Relaxed surfaces of YS2 (P21/c)

Miller indices refer to the conventional cell with roughly a = 7.9 Å, b = 3.9 Å, c = 7.8 Å, beta = 90.2°. A slab's termination, or an adsorbate's site, needn't be the most stable one. Unless it was free, the lattice is the bulk crystal's, which may come from another functional.

A (100) slab (16 S and 8 Y atoms), relaxed in r2SCAN:
24
Lattice="3.9086 0 0 0 7.8589 0 0 0 29.0197" pbc="T T F"
S 0.741 2.88 7.553
S 1.213 6.81 7.553
Y 2.633 1.134 8.441
Y 3.23 5.064 8.441
S 0.592 0.914 10.528
S 1.362 4.843 10.528
S 2.587 3.096 10.595
S 3.275 7.026 10.595
Y 0.832 2.957 12.738
Y 1.123 6.886 12.738
S 2.884 1.029 13.473
S 2.979 4.958 13.473
S 0.93 2.988 15.547
S 1.025 6.917 15.547
Y 2.786 1.06 16.282
Y 3.077 4.99 16.282
S 0.633 0.921 18.424
S 1.321 4.85 18.424
S 2.546 3.103 18.492
S 3.317 7.033 18.492
Y 0.679 2.883 20.579
Y 1.276 6.812 20.579
S 2.695 1.137 21.467
S 3.167 5.066 21.467

A (100) slab (16 S and 8 Y atoms), relaxed in r2SCAN:
24
Lattice="3.9086 0 0 0 7.8589 0 0 0 31.1492" pbc="T T F"
S 3.371 7.327 7.813
S 0.469 1.282 7.86
Y 1.203 7.065 9.738
Y 0.945 2.862 10.01
S 2.946 4.847 10.199
S 2.924 1.067 10.758
S 1.015 6.832 12.609
S 0.912 3.012 12.734
Y 3.01 4.979 13.323
Y 2.725 1.021 13.466
S 0.631 0.868 15.537
S 2.585 3.12 15.612
S 1.337 4.861 15.555
S 3.291 6.986 15.594
Y 0.771 2.966 17.683
Y 1.056 6.868 17.827
S 2.867 0.976 18.415
S 2.969 5.014 18.54
S 0.97 2.921 20.391
S 0.992 6.999 20.95
Y 2.899 1.125 21.139
Y 3.157 4.781 21.411
S 2.423 2.705 23.289
S 1.417 4.52 23.336
